Relaxed point defects in Sr3Sn4Se7 (P21/c)

Each is one defect in a periodic cell, named by the atoms that it adds and removes. Nearby atoms may have rearranged, and its site needn't be the most stable one. Unless it was free, the lattice is the bulk crystal's, which may come from another functional.

Sn in place of one Se atom (Se55Sn33Sr24, charge -2), loosely relaxed in r2SCAN+rVV10:
112
Lattice="-2.0524 0 12.2346 -1.0262 -12.1499 6.1173 20.8959 0 5.5737" pbc="T T T"
Se 0.251 -1.49 1.681
Sn 2.989 -1.534 2.052
Sr -0.511 -1.499 4.695
Se -0.238 -4.58 4.75
Sn 2.459 -4.558 5.168
Se 5.891 -4.563 5.413
Sr 5.672 -1.505 5.354
Se 2.507 -1.82 5.489
Sn 8.604 -4.581 6.064
Se 8.725 -1.788 6.189
Sn 11.504 -1.602 6.548
Sr 14.801 -4.577 6.637
Se 15 -1.479 6.676
Se 11.751 -4.233 7.029
Sn 17.699 -1.513 7.069
Se 1.639 -10.333 7.304
Se 17.805 -4.242 7.502
Sn 1.696 -7.589 7.621
Sr -1.112 -4.554 7.74
Se 7.749 -10.403 7.846
Se -0.811 -1.482 7.791
Sr 4.681 -10.643 8.125
Se 4.383 -7.555 8.055
Sn 7.854 -7.408 8.191
Sn 1.929 -1.532 8.17
Se 10.646 -7.899 8.44
Sr 4.983 -4.519 8.395
Se 5.286 -1.475 8.422
Se 1.877 -4.273 8.581
Sn 10.672 -10.697 8.86
Sn 8.085 -1.573 8.915
Se 16.85 -7.873 9.205
Sn 8.197 -4.503 9.29
Se 13.496 -10.602 9.359
Sr 13.636 -7.502 9.377
Sn 10.996 -4.597 9.704
Se 14.587 -4.581 9.748
Sr 14.232 -1.505 9.685
Sr 19.878 -7.571 10.03
Se 11.174 -1.859 10.057
Sn 17.219 -4.554 10.185
Se 1.105 -7.896 10.307
Se 17.255 -1.811 10.523
Sn 1.172 -10.633 10.741
Se 7.183 -7.921 10.804
Sr -1.545 -1.502 10.814
Se -1.35 -4.571 10.855
Se 3.874 -10.667 11.124
Sr 4.113 -7.574 11.161
Sn 7.35 -10.587 11.263
Sn 1.391 -4.559 11.286
Se 4.723 -4.567 11.509
Sr 4.67 -1.505 11.469
Se 10.138 -10.256 11.558
Se 1.482 -1.821 11.603
Sn 10.225 -7.442 11.854
Sn 7.514 -4.777 12.098
Se 16.344 -10.326 12.312
Sr 13.17 -10.648 12.443
Se 12.978 -7.588 12.414
Se 7.655 -1.941 12.368
Sn 16.403 -7.591 12.63
Sn 10.418 -1.615 12.647
Sr 13.629 -4.558 12.681
Se 13.951 -1.468 12.795
Se 19.126 -7.569 13.045
Sr 19.375 -10.641 13.098
Se 10.575 -4.27 13.148
Sn 16.65 -1.522 13.195
Se 0.602 -10.328 13.416
Se 16.656 -4.26 13.6
Sn 0.683 -7.586 13.75
Se 6.712 -10.331 13.896
Sr -2.018 -4.569 13.882
Sr 3.636 -10.627 14.244
Se 3.368 -7.557 14.175
Sn 6.859 -7.619 14.266
Sr 4.191 -4.589 14.541
Se 9.626 -7.935 14.551
Se 4.316 -1.512 14.56
Se 1 -4.271 14.719
Sn 9.643 -10.782 15.009
Sn 7.087 -1.4 15.029
Se 15.829 -7.882 15.321
Se 12.46 -10.639 15.471
Sr 12.651 -7.561 15.497
Se 7.151 -4.256 15.503
Sn 15.872 -10.614 15.745
Se 13.424 -4.57 15.839
Sn 9.872 -4.511 15.793
Sr 13.195 -1.479 15.796
Se 18.611 -10.649 16.114
Sr 18.85 -7.572 16.143
Se 10.132 -1.841 16.152
Sn 16.109 -4.567 16.288
Se 0.098 -7.888 16.432
Se 16.206 -1.825 16.629
Sn 0.159 -10.625 16.865
Se 6.194 -7.921 16.9
Se 2.864 -10.661 17.252
Sr 3.134 -7.568 17.303
Sn 6.315 -10.591 17.461
Se 9.116 -10.263 17.698
Sn 9.173 -7.446 17.979
Se 15.314 -10.318 18.426
Se 11.947 -7.57 18.517
Sr 12.145 -10.632 18.569
Sn 15.381 -7.587 18.759
Sr 18.341 -10.636 19.216
Se 18.103 -7.563 19.163
Sn 14.839 -10.605 21.864
Se 17.587 -10.65 22.234
